Relaxed structures from a DFT study of Al on Si's site next to interstitial Na in Si (Fd-3m)

They can include metastable forms and reference structures, such as a clean host or a free molecule. Learned potentials proposed many of the starting structures, and made any amorphous part.

A periodic cell (AlNaSi255), relaxed in HSE06:
257
Lattice="-10.8781 10.8781 10.8781 10.8781 -10.8781 10.8781 10.8781 10.8781 -10.8781" pbc="T T T"
Si 10.875 10.876 -10.876
Si 10.89 8.169 -8.169
Si 8.177 10.903 -8.15
Si 9.564 6.798 -6.798
Si 6.829 9.584 -6.769
Si 10.894 5.431 -5.431
Si 5.448 10.903 -5.421
Si 5.347 5.348 -5.348
Si 8.249 8.251 -5.348
Si 9.519 4.078 -4.078
Si 14.958 4.094 -4.094
Si 12.247 6.802 -4.075
Si 6.795 12.261 -4.064
Si 4.082 14.957 -4.084
Si 4.022 4.006 -4.006
Si 6.799 6.798 -4.033
Si 9.592 9.576 -4.006
Si 5.442 2.688 -2.688
Si 10.879 2.719 -2.719
Si 16.317 2.742 -2.742
Si 8.167 5.431 -2.703
Si 13.602 5.441 -2.718
Si 5.428 8.169 -2.707
Si 10.909 8.156 -2.688
Si 2.721 10.876 -2.723
Si 8.154 10.902 -2.699
Si 5.439 13.612 -2.707
Si 2.727 16.318 -2.728
Si 9.513 1.361 -1.361
Si 14.956 1.393 -1.393
Si 20.391 1.357 -1.357
Si 6.796 4.075 -1.35
Si 12.236 4.084 -1.361
Si 4.074 6.797 -1.353
Si 9.522 6.802 -1.35
Si 6.8 9.523 -1.353
Si 4.081 12.237 -1.362
Si 1.373 14.953 -1.373
Si 4.074 1.34 -1.34
Si 1.346 4.075 -1.347
Si 5.44 -0.011 0.011
Si 10.873 0.003 -0.004
Si 16.306 0.043 -0.043
Si 2.717 2.717 0.005
Si 8.156 2.718 0.004
Si 13.594 2.724 -0.004
Si 19.032 2.719 0.001
Si -0.009 5.44 0.007
Si 5.436 5.439 0.004
Si 10.879 5.441 0.004
Si 2.716 8.159 0.003
Si 8.158 8.161 0.004
Si 0.002 10.873 -0.002
Si 5.439 10.882 0.002
Si 2.724 13.595 -0.002
Si 14.832 -1.234 1.234
Si -1.286 14.884 1.302
Si 4.078 -1.365 1.364
Si 9.517 -1.358 1.358
Si 20.387 -1.359 1.359
Si 1.357 1.359 1.362
Si 6.798 1.358 1.363
Si 12.204 1.393 1.359
Si 17.672 1.36 1.359
Si -1.365 4.079 1.362
Si 4.077 4.079 1.362
Si 9.504 4.094 1.36
Si 14.956 4.08 1.358
Si 1.357 6.799 1.361
Si 6.795 6.803 1.361
Si 12.24 6.8 1.363
Si -1.359 9.516 1.358
Si 4.084 9.514 1.359
Si 9.519 9.52 1.362
Si 1.379 12.218 1.355
Si 6.799 12.24 1.361
Si 4.082 14.957 1.358
Si 1.366 17.675 1.355
Al 16.195 -2.598 2.597
Si -2.629 16.226 2.627
Si 5.44 -2.719 2.719
Si 10.876 -2.718 2.718
Si 2.722 0.004 2.719
Si 8.159 -0.001 2.72
Si 13.555 0.043 2.709
Si 0.012 2.734 2.72
Si 5.439 2.72 2.72
Si 10.856 2.742 2.719
Si 16.315 2.721 2.718
Si -2.722 5.439 2.721
Si 2.723 5.445 2.72
Si 8.15 5.447 2.721
Si 13.598 5.438 2.72
Si -0.001 8.158 2.72
Si 5.439 8.159 2.721
Si 10.877 8.158 2.72
Si 2.73 10.867 2.721
Si 8.152 10.874 2.72
Si 0.031 13.566 2.722
Si 5.439 13.599 2.72
Si 2.723 16.317 2.717
Si 4.08 -4.076 4.075
Si 9.518 -4.079 4.079
Si 14.891 -4.11 4.11
Na 17.649 -4.052 4.051
Si 1.366 -1.355 4.081
Si 6.8 -1.362 4.077
Si 12.238 -1.359 4.075
Si -1.345 1.383 4.076
Si 4.081 1.362 4.08
Si 9.516 1.362 4.078
Si 14.956 1.36 4.075
Si -4.08 4.079 4.079
Si 1.367 4.089 4.079
Si 6.798 4.081 4.08
Si 12.236 4.081 4.078
Si -1.361 6.798 4.078
Si 4.081 6.801 4.08
Si 9.517 6.8 4.08
Si 1.362 9.515 4.078
Si 6.796 9.516 4.08
Si 12.236 9.517 4.08
Si -1.356 12.228 4.076
Si 4.083 12.236 4.078
Si 9.509 12.23 4.079
Si -4.079 14.911 4.08
Si 1.369 14.953 4.076
Si 5.44 -5.431 5.431
Si 10.872 -5.441 5.441
Si 2.723 -2.717 5.439
Si 8.159 -2.721 5.437
Si 0.02 0.024 5.435
Si 5.439 -0.004 5.433
Si 10.878 -0.001 5.435
Si -2.718 2.725 5.441
Si 2.727 2.728 5.438
Si 8.157 2.719 5.437
Si 13.598 2.719 5.435
Si -5.438 5.439 5.437
Si 0.001 5.441 5.438
Si 5.44 5.441 5.439
Si 10.879 5.44 5.437
Si -2.728 8.157 5.431
Si 2.72 8.158 5.44
Si 8.156 8.157 5.439
Si 0.001 10.874 5.437
Si 5.439 10.878 5.44
Si 10.869 10.871 5.438
Si -2.711 13.581 5.447
Si 2.724 13.596 5.437
Si 8.156 13.597 5.438
Si 13.573 -2.729 5.457
Si 9.513 -6.8 6.8
Si 6.799 -4.078 6.798
Si 12.215 -4.076 6.814
Si 4.082 -1.358 6.8
Si 9.519 -1.363 6.794
Si 14.956 -1.359 6.79
Si 1.372 1.373 6.803
Si 6.799 1.352 6.789
Si 12.24 1.357 6.794
Si -1.359 4.084 6.8
Si 4.082 4.084 6.799
Si 9.519 4.078 6.794
Si -4.081 6.798 6.797
Si 1.358 6.8 6.797
Si 6.798 6.799 6.799
Si 12.245 6.799 6.789
Si -6.801 9.516 6.8
Si -1.374 9.518 6.785
Si 4.077 9.52 6.798
Si 9.514 9.516 6.799
Si -4.083 12.228 6.803
Si 1.358 12.239 6.794
Si 6.797 12.24 6.797
Si 8.157 -0.007 8.15
Si 5.439 2.707 8.144
Si -0.023 8.159 8.136
Si 10.89 8.158 8.144
Si 10.872 -8.161 8.161
Si 8.156 -5.438 8.16
Si 13.573 -5.435 8.179
Si 5.439 -2.72 8.158
Si 10.863 -2.72 8.171
Si 2.724 0.002 8.161
Si 0.002 2.726 8.161
Si 10.88 2.717 8.152
Si -2.721 5.441 8.16
Si 2.72 5.443 8.159
Si 8.161 5.437 8.153
Si -5.439 8.158 8.158
Si 5.437 8.16 8.157
Si -8.161 10.873 8.161
Si -2.722 10.874 8.16
Si 2.716 10.882 8.154
Si 8.154 10.877 8.159
Si 6.797 -6.797 9.517
Si 4.082 -4.078 9.52
Si 9.508 -4.079 9.526
Si 1.379 -1.355 9.538
Si 6.799 -1.361 9.516
Si 12.238 -1.362 9.516
Si 9.522 1.347 9.505
Si -1.356 1.373 9.531
Si 4.081 1.362 9.519
Si -4.079 4.089 9.526
Si 1.362 4.084 9.521
Si 6.795 4.064 9.495
Si -6.797 6.798 9.516
Si -1.362 6.8 9.517
Si 4.078 6.803 9.519
Si 9.533 6.802 9.496
Si -4.08 9.515 9.52
Si 1.326 9.519 9.485
Si 6.794 9.519 9.519
Si 12.235 9.516 9.519
Si 2.676 8.169 10.835
Si 5.439 -5.44 10.879
Si 2.73 -2.721 10.889
Si 8.152 -2.72 10.882
Si 0.002 0.002 10.883
Si 5.439 -0.002 10.875
Si -2.721 2.728 10.885
Si 2.721 2.723 10.88
Si 8.154 2.699 10.854
Si -5.439 5.445 10.882
Si 0 5.443 10.879
Si 5.448 5.421 10.853
Si 10.898 5.443 10.854
Si 8.177 8.149 10.853
Si -8.156 8.159 10.875
Si -2.719 8.158 10.879
Si 6.796 -4.08 12.24
Si 4.084 -1.359 12.243
Si 1.36 1.362 12.24
Si 6.8 1.353 12.233
Si -1.36 4.084 12.241
Si 4.078 4.088 12.237
Si -4.079 6.801 12.24
Si 1.36 6.803 12.237
Si 6.829 6.768 12.172
Si 5.439 -2.721 13.598
Si 2.716 -0.002 13.597
Si 8.158 -0.004 13.595
Si -0.015 2.707 13.598
Si 5.428 2.707 13.587
Si -2.72 5.441 13.599
Si 2.695 5.421 13.607
Si 4.081 -4.08 14.955
Si 6.795 -1.361 14.954
Si 4.074 1.353 14.959
Si -4.079 4.081 14.956
Si 1.337 4.064 14.954
Si 2.723 -2.72 16.311
Si 5.436 -0.004 16.317
Si 2.695 2.699 16.313
Si 1.346 1.347 17.681

A periodic cell (AlNaSi255), relaxed in DD-r2SCAN (8.5% exact exchange):
257
Lattice="-10.8755 10.8755 10.8755 10.8755 -10.8755 10.8755 10.8755 10.8755 -10.8755" pbc="T T T"
Si 10.887 8.168 -8.167
Si 8.173 10.9 -8.148
Si 9.561 6.796 -6.796
Si 6.826 9.582 -6.767
Si 10.891 5.43 -5.429
Si 5.445 10.9 -5.42
Si 8.246 8.249 -5.347
Si 9.516 4.077 -4.077
Si 14.953 4.093 -4.092
Si 12.243 6.801 -4.074
Si 6.793 12.258 -4.063
Si 4.02 4.006 -4.005
Si 6.797 6.797 -4.031
Si 9.587 9.573 -4.005
Si 5.439 2.688 -2.688
Si 10.875 2.718 -2.718
Si 16.311 2.741 -2.741
Si 8.163 5.43 -2.702
Si 13.597 5.44 -2.717
Si 5.426 8.168 -2.706
Si 10.905 8.154 -2.688
Si 8.151 10.9 -2.699
Si 5.437 13.609 -2.707
Si 9.51 1.361 -1.36
Si 14.951 1.393 -1.392
Si 20.385 1.357 -1.357
Si 12.232 4.083 -1.36
Si 4.072 6.796 -1.352
Si 6.797 9.521 -1.353
Si 4.079 12.235 -1.362
Si 1.371 14.95 -1.373
Si 4.072 1.341 -1.34
Si 1.344 4.074 -1.346
Si 6.793 4.074 -1.349
Si 9.519 6.801 -1.349
Si 5.438 -0.01 0.011
Si 10.869 0.004 -0.003
Si 16.301 0.042 -0.042
Si 21.747 -0.002 0.002
Si 2.715 2.717 0.005
Si 8.153 2.718 0.005
Si 13.589 2.724 -0.003
Si 19.027 2.719 0.001
Si 5.434 5.438 0.004
Si 10.876 5.44 0.005
Si 2.714 8.157 0.003
Si 8.155 8.159 0.004
Si 0.001 10.871 -0.002
Si 5.436 10.879 0.003
Si 2.722 13.592 -0.002
Si 14.829 -1.235 1.236
Si -1.288 14.881 1.303
Si 4.076 -1.364 1.364
Si 9.514 -1.358 1.358
Si 20.382 -1.359 1.359
Si 1.355 1.359 1.362
Si 6.795 1.358 1.363
Si 12.2 1.393 1.359
Si 17.667 1.36 1.358
Si 4.075 4.078 1.362
Si 9.501 4.093 1.36
Si 14.951 4.079 1.358
Si 1.356 6.797 1.361
Si 6.792 6.801 1.361
Si 12.236 6.798 1.363
Si -1.36 9.514 1.358
Si 4.082 9.512 1.359
Si 9.515 9.518 1.362
Si 1.377 12.216 1.355
Si 6.796 12.237 1.361
Si 4.079 14.953 1.358
Si 1.365 17.671 1.355
Al 16.19 -2.597 2.598
Si 5.438 -2.718 2.719
Si 10.873 -2.717 2.718
Si 2.72 0.004 2.719
Si 8.156 0 2.72
Si 13.551 0.042 2.708
Si 0.011 2.734 2.72
Si 5.437 2.72 2.72
Si 10.852 2.741 2.719
Si 16.31 2.72 2.718
Si -2.722 5.438 2.72
Si 2.721 5.444 2.72
Si 8.147 5.446 2.721
Si 13.594 5.437 2.72
Si -0.002 8.156 2.72
Si 5.436 8.157 2.72
Si 10.873 8.156 2.72
Si 2.728 10.865 2.72
Si 8.149 10.872 2.719
Si 0.029 13.564 2.722
Si 5.437 13.596 2.72
Si 2.721 16.314 2.717
Si 4.078 -4.074 4.075
Si 9.515 -4.077 4.078
Si 14.887 -4.108 4.108
Na 17.645 -4.052 4.052
Si 1.365 -1.355 4.08
Si 6.797 -1.361 4.077
Si 12.233 -1.358 4.074
Si -1.346 1.382 4.075
Si 4.078 1.362 4.079
Si 9.513 1.362 4.078
Si 14.951 1.36 4.074
Si 1.366 4.088 4.078
Si 6.795 4.08 4.079
Si 12.232 4.08 4.077
Si -1.362 6.797 4.078
Si 4.079 6.8 4.079
Si 9.513 6.799 4.079
Si 1.36 9.513 4.078
Si 6.794 9.514 4.079
Si 12.232 9.515 4.079
Si -1.357 12.225 4.076
Si 4.08 12.233 4.078
Si 9.505 12.228 4.078
Si -4.079 14.907 4.08
Si 1.368 14.95 4.075
Si 5.438 -5.43 5.43
Si 10.868 -5.44 5.44
Si 2.721 -2.716 5.438
Si 8.155 -2.72 5.436
Si 0.019 0.024 5.434
Si 5.437 -0.004 5.432
Si 10.874 -0.001 5.434
Si -2.718 2.725 5.44
Si 2.725 2.728 5.437
Si 8.154 2.718 5.436
Si 13.594 2.719 5.434
Si -5.438 5.438 5.436
Si 0 5.44 5.437
Si 5.438 5.44 5.438
Si 10.875 5.439 5.436
Si -2.728 8.155 5.43
Si 2.718 8.156 5.439
Si 8.153 8.156 5.438
Si 0 10.871 5.436
Si 5.437 10.875 5.439
Si 10.865 10.869 5.437
Si -2.712 13.578 5.447
Si 2.722 13.593 5.436
Si 8.153 13.594 5.437
Si 16.219 -5.529 5.529
Si 13.568 -2.727 5.456
Si 9.51 -6.798 6.799
Si 6.796 -4.077 6.796
Si 12.211 -4.075 6.812
Si 4.079 -1.358 6.798
Si 9.515 -1.362 6.793
Si 14.952 -1.358 6.789
Si 1.371 1.373 6.802
Si 6.796 1.352 6.788
Si 12.236 1.357 6.793
Si -1.36 4.083 6.799
Si 4.08 4.083 6.798
Si 9.516 4.077 6.793
Si 14.955 4.078 6.793
Si -4.081 6.797 6.796
Si 1.356 6.799 6.796
Si 6.795 6.798 6.798
Si 12.241 6.797 6.788
Si -6.8 9.514 6.798
Si -1.375 9.516 6.784
Si 4.075 9.518 6.796
Si 9.51 9.514 6.798
Si -4.083 12.226 6.802
Si 1.357 12.237 6.793
Si 6.795 12.237 6.796
Si 8.154 -0.007 8.148
Si 5.437 2.707 8.143
Si 13.6 5.439 8.148
Si -0.023 8.157 8.135
Si 10.886 8.156 8.142
Si 10.868 -8.159 8.159
Si 8.153 -5.437 8.158
Si 13.569 -5.434 8.177
Si 5.437 -2.719 8.156
Si 10.86 -2.719 8.169
Si 2.722 0.002 8.159
Si 13.595 -0.002 8.154
Si 0.001 2.725 8.159
Si 10.876 2.717 8.151
Si -2.721 5.44 8.158
Si 2.718 5.442 8.157
Si 8.158 5.436 8.151
Si -5.438 8.156 8.156
Si 5.435 8.158 8.155
Si -8.16 10.871 8.159
Si -2.722 10.871 8.159
Si 2.714 10.879 8.152
Si 8.151 10.875 8.157
Si 6.795 -6.795 9.514
Si 4.08 -4.077 9.518
Si 9.505 -4.078 9.524
Si 1.377 -1.355 9.535
Si 6.796 -1.361 9.514
Si 12.234 -1.361 9.514
Si 9.519 1.347 9.503
Si -1.356 1.373 9.529
Si 4.079 1.362 9.517
Si -4.08 4.088 9.524
Si 1.36 4.083 9.519
Si 6.793 4.064 9.494
Si -6.797 6.797 9.514
Si -1.363 6.799 9.514
Si 4.075 6.802 9.516
Si 9.53 6.8 9.494
Si -4.081 9.513 9.519
Si 1.325 9.518 9.483
Si 6.792 9.518 9.516
Si 12.231 9.514 9.517
Si 2.675 8.168 10.834
Si 5.437 -5.438 10.876
Si 10.865 -5.436 10.883
Si 2.728 -2.72 10.886
Si 8.149 -2.719 10.88
Si 0.001 0.003 10.881
Si 5.436 -0.002 10.872
Si -2.721 2.728 10.883
Si 2.72 2.722 10.878
Si 8.151 2.699 10.852
Si -5.439 5.444 10.88
Si -0.001 5.442 10.877
Si 5.445 5.42 10.851
Si 10.894 5.442 10.852
Si 8.173 8.148 10.851
Si -8.156 8.157 10.872
Si -2.72 8.156 10.876
Si 9.51 -6.797 12.238
Si 6.794 -4.079 12.237
Si 4.082 -1.358 12.24
Si 1.358 1.362 12.237
Si 6.797 1.353 12.231
Si -1.361 4.083 12.238
Si 4.076 4.087 12.235
Si -4.079 6.8 12.237
Si 1.358 6.802 12.234
Si 6.826 6.767 12.17
Si 8.246 5.347 13.502
Si 5.436 -2.72 13.595
Si 2.714 -0.002 13.594
Si 8.155 -0.004 13.592
Si -0.016 2.707 13.595
Si 5.425 2.706 13.584
Si -2.72 5.44 13.596
Si 2.693 5.42 13.603
Si 6.795 -6.797 14.953
Si 4.079 -4.079 14.952
Si 6.792 -1.36 14.95
Si 4.072 1.353 14.956
Si -4.079 4.08 14.953
Si 1.335 4.064 14.951
Si 2.722 -2.719 16.308
Si 5.434 -0.004 16.313
Si 2.693 2.699 16.31
Si 1.344 1.347 17.677

A periodic cell (AlNaSi255), relaxed in r2SCAN:
257
Lattice="-10.8885 10.8885 10.8885 10.8885 -10.8885 10.8885 10.8885 10.8885 -10.8885" pbc="T T T"
Si 10.884 10.887 -10.886
Si 10.9 8.178 -8.177
Si 8.183 10.914 -8.157
Si 9.574 6.805 -6.804
Si 6.834 9.594 -6.774
Si 10.904 5.437 -5.436
Si 8.257 8.26 -5.352
Si 5.452 10.914 -5.425
Si 9.528 4.082 -4.082
Si 14.971 4.098 -4.097
Si 12.258 6.809 -4.079
Si 6.801 12.272 -4.067
Si 4.024 4.01 -4.01
Si 6.805 6.805 -4.035
Si 9.6 9.585 -4.009
Si 5.446 2.691 -2.691
Si 10.888 2.722 -2.721
Si 16.331 2.745 -2.743
Si 8.174 5.436 -2.705
Si 13.614 5.446 -2.72
Si 5.432 8.177 -2.708
Si 10.918 8.164 -2.691
Si 8.161 10.912 -2.701
Si 5.443 13.625 -2.709
Si 9.521 1.362 -1.363
Si 14.97 1.395 -1.394
Si 20.41 1.359 -1.358
Si 6.801 4.079 -1.352
Si 12.247 4.088 -1.362
Si 4.077 6.804 -1.354
Si 9.531 6.808 -1.351
Si 6.805 9.532 -1.353
Si 4.083 12.249 -1.363
Si 1.372 14.967 -1.374
Si 4.078 1.342 -1.342
Si 1.346 4.079 -1.348
Si 5.444 -0.011 0.01
Si 10.882 0.004 -0.004
Si 16.321 0.043 -0.041
Si 2.719 2.72 0.005
Si 8.163 2.72 0.004
Si 13.606 2.727 -0.003
Si 19.05 2.723 0.001
Si -0.01 5.446 0.008
Si 5.441 5.444 0.004
Si 10.889 5.446 0.005
Si 2.717 8.167 0.003
Si 8.165 8.169 0.004
Si 0 10.884 -0.002
Si 5.442 10.892 0.004
Si 2.725 13.608 -0.002
Si 14.846 -1.236 1.237
Si -1.29 14.899 1.304
Si 4.081 -1.366 1.366
Si 9.525 -1.36 1.359
Si 20.406 -1.359 1.361
Si 1.357 1.361 1.363
Si 6.803 1.359 1.364
Si 12.215 1.394 1.36
Si 17.689 1.362 1.36
Si -1.367 4.083 1.365
Si 4.08 4.083 1.364
Si 9.512 4.097 1.361
Si 14.969 4.085 1.36
Si 1.358 6.805 1.363
Si 6.8 6.809 1.363
Si 12.25 6.806 1.365
Si 4.086 9.522 1.361
Si 9.527 9.529 1.364
Si 1.378 12.23 1.357
Si 6.804 12.251 1.364
Si 4.084 14.971 1.36
Si 1.366 17.693 1.356
Al 16.209 -2.599 2.601
Si 5.444 -2.722 2.722
Si 10.885 -2.721 2.721
Si 2.723 0.004 2.722
Si 8.166 -0.001 2.722
Si 13.567 0.043 2.712
Si 0.011 2.737 2.723
Si 5.444 2.723 2.723
Si 10.865 2.744 2.722
Si 16.33 2.724 2.721
Si -2.725 5.444 2.724
Si 13.61 5.444 2.723
Si 2.725 5.45 2.723
Si 8.157 5.452 2.724
Si -0.003 8.166 2.723
Si 5.443 8.167 2.723
Si 10.886 8.165 2.723
Si 2.731 10.878 2.724
Si 8.159 10.884 2.723
Si 0.029 13.581 2.725
Si 5.443 13.612 2.724
Si 2.724 16.333 2.72
Si 4.083 -4.079 4.08
Si 9.526 -4.083 4.083
Si 14.905 -4.113 4.113
Na 17.667 -4.056 4.058
Si 1.367 -1.356 4.085
Si 6.805 -1.363 4.081
Si 12.248 -1.36 4.079
Si -1.347 1.385 4.081
Si 4.083 1.363 4.083
Si 9.524 1.363 4.082
Si 14.969 1.362 4.08
Si -4.085 4.084 4.083
Si 1.367 4.093 4.083
Si 6.803 4.085 4.084
Si 12.246 4.085 4.082
Si -1.364 6.805 4.083
Si 4.084 6.808 4.084
Si 9.524 6.806 4.084
Si 1.361 9.524 4.083
Si 6.801 9.525 4.085
Si 12.246 9.526 4.084
Si -1.358 12.24 4.08
Si 4.085 12.248 4.083
Si 9.517 12.242 4.084
Si -4.084 14.924 4.084
Si 1.369 14.968 4.08
Si 5.444 -5.436 5.437
Si 10.881 -5.446 5.447
Si 2.725 -2.719 5.444
Si 8.165 -2.723 5.442
Si 0.019 0.024 5.441
Si 5.443 -0.004 5.438
Si 10.887 -0.001 5.44
Si -2.721 2.728 5.448
Si 2.728 2.731 5.443
Si 8.164 2.721 5.442
Si 13.61 2.722 5.441
Si -5.445 5.444 5.443
Si -0.001 5.447 5.444
Si 5.444 5.446 5.445
Si 10.888 5.445 5.442
Si -2.732 8.165 5.436
Si 2.721 8.166 5.445
Si 8.163 8.165 5.445
Si 0 10.885 5.443
Si 5.443 10.888 5.445
Si 10.878 10.881 5.444
Si 2.725 13.61 5.443
Si 8.163 13.61 5.444
Si 16.238 -5.536 5.536
Si 13.585 -2.731 5.462
Si -2.715 13.594 5.452
Si 9.522 -6.806 6.807
Si 6.805 -4.082 6.804
Si 12.225 -4.08 6.82
Si 4.085 -1.359 6.806
Si 9.526 -1.364 6.801
Si 14.969 -1.36 6.797
Si 1.373 1.376 6.81
Si 6.804 1.354 6.796
Si 12.25 1.359 6.801
Si -1.361 4.088 6.807
Si 4.084 4.088 6.806
Si 9.527 4.082 6.801
Si 14.972 4.083 6.802
Si -4.086 6.805 6.804
Si 1.357 6.807 6.804
Si 6.803 6.806 6.806
Si 12.255 6.805 6.796
Si -1.377 9.527 6.791
Si 4.08 9.529 6.805
Si 9.521 9.525 6.806
Si -4.087 12.24 6.809
Si 1.359 12.251 6.801
Si 6.803 12.252 6.804
Si -0.024 8.167 8.145
Si 10.881 -8.169 8.169
Si 8.163 -5.443 8.168
Si 13.585 -5.44 8.187
Si 5.444 -2.723 8.165
Si 10.873 -2.722 8.178
Si 2.725 0.003 8.168
Si 8.164 -0.007 8.157
Si 13.611 -0.002 8.164
Si 0 2.728 8.169
Si 5.444 2.711 8.152
Si 10.889 2.72 8.16
Si -2.725 5.447 8.168
Si 2.721 5.449 8.166
Si 8.167 5.442 8.161
Si 13.616 5.446 8.158
Si -5.445 8.165 8.166
Si 5.441 8.168 8.165
Si 10.899 8.165 8.152
Si -8.17 10.883 8.169
Si -2.725 10.884 8.168
Si 2.717 10.893 8.162
Si 8.161 10.888 8.167
Si 6.803 -6.803 9.526
Si 4.085 -4.082 9.53
Si 9.517 -4.083 9.535
Si 1.379 -1.356 9.547
Si 6.804 -1.362 9.525
Si 12.248 -1.363 9.525
Si 9.53 1.348 9.514
Si -1.359 1.375 9.541
Si 4.084 1.364 9.527
Si -4.085 4.093 9.536
Si 1.362 4.088 9.53
Si 6.8 4.069 9.505
Si -6.806 6.805 9.526
Si -1.364 6.806 9.526
Si 4.08 6.81 9.527
Si 9.54 6.809 9.505
Si -4.085 9.524 9.529
Si 1.327 9.529 9.494
Si 6.8 9.53 9.528
Si 12.245 9.526 9.528
Si 2.678 8.178 10.847
Si 5.444 -5.444 10.889
Si 2.731 -2.723 10.899
Si 8.159 -2.722 10.892
Si 0 0.002 10.894
Si 5.442 -0.002 10.885
Si -2.725 2.731 10.897
Si 2.722 2.725 10.89
Si 8.161 2.703 10.864
Si -0.002 5.448 10.89
Si 5.451 5.427 10.864
Si 10.907 5.449 10.865
Si -5.445 5.45 10.893
Si -8.165 8.167 10.885
Si -2.723 8.166 10.889
Si 8.182 8.158 10.864
Si 9.526 -1.363 12.248
Si 6.805 1.355 12.244
Si 4.081 4.092 12.249
Si 1.359 6.81 12.248
Si 6.832 6.776 12.184
Si 6.802 -4.083 12.252
Si 4.086 -1.36 12.254
Si 1.36 1.364 12.252
Si -1.363 4.087 12.253
Si -4.084 6.807 12.252
Si 8.256 5.353 13.517
Si 5.442 -2.723 13.61
Si 2.717 -0.003 13.61
Si 8.164 -0.003 13.608
Si -0.016 2.71 13.612
Si 5.431 2.709 13.599
Si -2.723 5.446 13.612
Si 2.696 5.426 13.619
Si 4.084 -4.084 14.97
Si 6.8 -1.362 14.968
Si 4.077 1.354 14.973
Si -4.084 4.085 14.971
Si 1.337 4.068 14.969
Si 2.725 -2.723 16.327
Si 5.44 -0.004 16.332
Si 2.697 2.702 16.329
Si 4.08 -1.364 17.694
Si 1.346 1.348 17.699
